Relaxed crystal structures

ThNi2Si2 (I4/mmm), relaxed in r2SCAN:
{"group": "I4/mmm", "cell": {"a": 4.011, "c": 9.771}, "sites": [["Th", "2a", 0, 0, 0], ["Si", "4d", 0, 0.5, 0.25], ["Ni", "4e", 0, 0, 0.3689]]}

Zr2NiSi2 (I4/mmm), relaxed in r2SCAN:
{"group": "I4/mmm", "cell": {"a": 3.369, "c": 15.359}, "sites": [["Ni", "2a", 0, 0, 0], ["Si", "4d", 0, 0.5, 0.25], ["Zr", "4e", 0, 0, 0.3953]]}

SrNi2Si2 (I4/mmm), relaxed in r2SCAN:
{"group": "I4/mmm", "cell": {"a": 4.02, "c": 10.279}, "sites": [["Sr", "2a", 0, 0, 0], ["Si", "4d", 0, 0.5, 0.25], ["Ni", "4e", 0, 0, 0.3601]]}
